Relaxed structures from a DFT study of these cases:
- Si in place of one Ni atom in the top plane of the ferromagnetic Ni(111) surface
- Si in place of one Ni atom 2.0 Å below the ferromagnetic Ni(111) surface
- Si in place of one Ni atom 4.0 Å below the ferromagnetic Ni(111) surface

They can include metastable forms, forms that only their symmetry keeps from distorting, and reference structures, such as a clean host or a free molecule. Many lattices were held, and may come from another functional. Learned potentials proposed many of the starting structures, and made any amorphous part.

A slab (53 Ni and 1 Si atoms, net moment 29.1 μB), relaxed in rev-vdW-DF2 with the first 18 atoms held:
54
Lattice="7.4071 0 0 -3.7035 6.4147 0 0 0 23.6" pbc="T T F"
Ni 0 1.425 5.5
Ni 2.469 1.425 5.5
Ni 4.938 1.425 5.5
Ni -1.234 3.564 5.5
Ni 1.234 3.564 5.5
Ni 3.703 3.564 5.5
Ni -2.469 5.702 5.5
Ni 0 5.702 5.5
Ni 2.469 5.702 5.5
Ni 1.234 0.713 7.516
Ni 3.704 0.713 7.516
Ni 6.172 0.713 7.516
Ni 0 2.851 7.516
Ni 2.469 2.851 7.516
Ni 4.938 2.851 7.516
Ni -1.234 4.989 7.516
Ni 1.234 4.989 7.516
Ni 3.704 4.989 7.516
Ni 0 0.001 9.531
Ni 2.469 0 9.532
Ni 4.937 0.001 9.531
Ni -1.235 2.138 9.533
Ni 1.234 2.137 9.531
Ni 3.704 2.137 9.531
Ni -2.468 4.276 9.531
Ni -0.001 4.276 9.531
Ni 2.469 4.276 9.524
Ni 0.001 1.425 11.548
Ni 2.469 1.428 11.549
Ni 4.937 1.425 11.548
Ni -1.234 3.565 11.548
Ni 1.239 3.566 11.54
Ni 3.699 3.566 11.54
Ni -2.471 5.7 11.55
Ni 0.002 5.7 11.55
Ni 2.469 5.696 11.54
Ni 1.239 0.71 13.564
Ni 3.698 0.71 13.564
Ni 6.172 0.713 13.556
Ni 4.939 2.85 13.556
Ni -0.001 2.85 13.556
Ni 2.469 2.853 13.569
Ni -1.235 4.994 13.564
Ni 1.236 4.987 13.569
Ni 3.701 4.987 13.569
Si -1.234 2.137 15.516
Ni -0.006 0.016 15.566
Ni 4.944 0.016 15.566
Ni 1.216 2.134 15.566
Ni 3.722 2.134 15.566
Ni -2.457 4.261 15.566
Ni -0.012 4.262 15.566
Ni 2.469 4.275 15.558
Ni -1.234 6.414 15.56

A slab (53 Ni and 1 Si atoms, net moment 29.3 μB), relaxed in rev-vdW-DF2 with the first 18 atoms held:
54
Lattice="7.4071 0 0 -3.7035 6.4147 0 0 0 23.6" pbc="T T F"
Ni 0 1.425 5.5
Ni 2.469 1.425 5.5
Ni 4.938 1.425 5.5
Ni -1.234 3.564 5.5
Ni 1.234 3.564 5.5
Ni 3.703 3.564 5.5
Ni -2.469 5.702 5.5
Ni 0 5.702 5.5
Ni 2.469 5.702 5.5
Ni 1.234 0.713 7.516
Ni 3.704 0.713 7.516
Ni 6.172 0.713 7.516
Ni 0 2.851 7.516
Ni 2.469 2.851 7.516
Ni 4.938 2.851 7.516
Ni -1.234 4.989 7.516
Ni 1.234 4.989 7.516
Ni 3.704 4.989 7.516
Ni 2.469 0.002 9.531
Ni 4.94 0.001 9.534
Ni 7.406 0.001 9.534
Ni 1.236 2.139 9.532
Ni 3.703 2.139 9.532
Ni 6.173 2.136 9.534
Ni 0.002 4.275 9.531
Ni 2.469 4.275 9.532
Ni 4.937 4.275 9.531
Ni -1.234 3.568 11.548
Ni -2.463 5.699 11.548
Ni -0.004 5.699 11.548
Ni -0.005 1.421 11.564
Ni 2.47 1.427 11.554
Ni 4.945 1.421 11.564
Ni 1.237 3.562 11.554
Ni 3.702 3.562 11.554
Ni 2.47 5.708 11.564
Ni 1.224 0.712 13.567
Ni 3.717 0.712 13.567
Si 6.175 0.711 13.576
Ni -0.005 2.839 13.568
Ni 4.945 2.839 13.568
Ni 2.47 2.85 13.572
Ni -1.233 4.988 13.566
Ni 1.242 4.999 13.568
Ni 3.699 4.999 13.567
Ni 4.955 0.007 15.552
Ni 7.395 0.007 15.552
Ni 1.24 2.14 15.57
Ni 3.701 2.139 15.57
Ni 6.175 2.12 15.553
Ni -2.465 4.276 15.553
Ni 0 4.277 15.553
Ni 2.471 4.271 15.57
Ni -1.232 6.411 15.553

A slab (53 Ni and 1 Si atoms, net moment 29.4 μB), relaxed in rev-vdW-DF2 with the first 18 atoms held:
54
Lattice="7.4071 0 0 -3.7035 6.4147 0 0 0 23.6" pbc="T T F"
Ni 0 1.425 5.5
Ni 2.469 1.425 5.5
Ni 4.938 1.425 5.5
Ni -1.234 3.564 5.5
Ni 1.234 3.564 5.5
Ni 3.703 3.564 5.5
Ni -2.469 5.702 5.5
Ni 0 5.702 5.5
Ni 2.469 5.702 5.5
Ni 1.234 0.713 7.516
Ni 3.704 0.713 7.516
Ni 6.172 0.713 7.516
Ni 0 2.851 7.516
Ni 2.469 2.851 7.516
Ni 4.938 2.851 7.516
Ni -1.234 4.989 7.516
Ni 1.234 4.989 7.516
Ni 3.704 4.989 7.516
Ni 4.938 0.006 9.542
Ni 1.235 2.14 9.534
Ni 3.708 2.136 9.542
Ni 6.168 2.136 9.542
Ni -2.469 4.282 9.53
Ni 0.002 4.276 9.534
Ni 2.467 4.276 9.534
Ni -3.699 6.412 9.53
Ni -1.239 6.412 9.53
Ni 1.234 3.564 11.55
Ni -0.01 1.426 11.553
Ni 2.479 1.426 11.553
Si 4.938 1.426 11.553
Ni -1.239 3.555 11.553
Ni 3.708 3.555 11.553
Ni -2.469 5.702 11.556
Ni 0.005 5.71 11.553
Ni 2.464 5.71 11.553
Ni 1.234 0.711 13.572
Ni 3.708 0.716 13.56
Ni 6.167 0.716 13.56
Ni 4.937 2.846 13.56
Ni 0.004 2.854 13.576
Ni 2.464 2.854 13.575
Ni -1.237 4.991 13.573
Ni 1.234 4.984 13.576
Ni 3.705 4.991 13.572
Ni 4.937 0.002 15.564
Ni 1.233 2.136 15.569
Ni 3.704 2.138 15.563
Ni 6.17 2.138 15.564
Ni -2.47 4.281 15.574
Ni -0.004 4.279 15.57
Ni 2.471 4.279 15.569
Ni -3.702 6.414 15.574
Ni -1.239 6.414 15.574
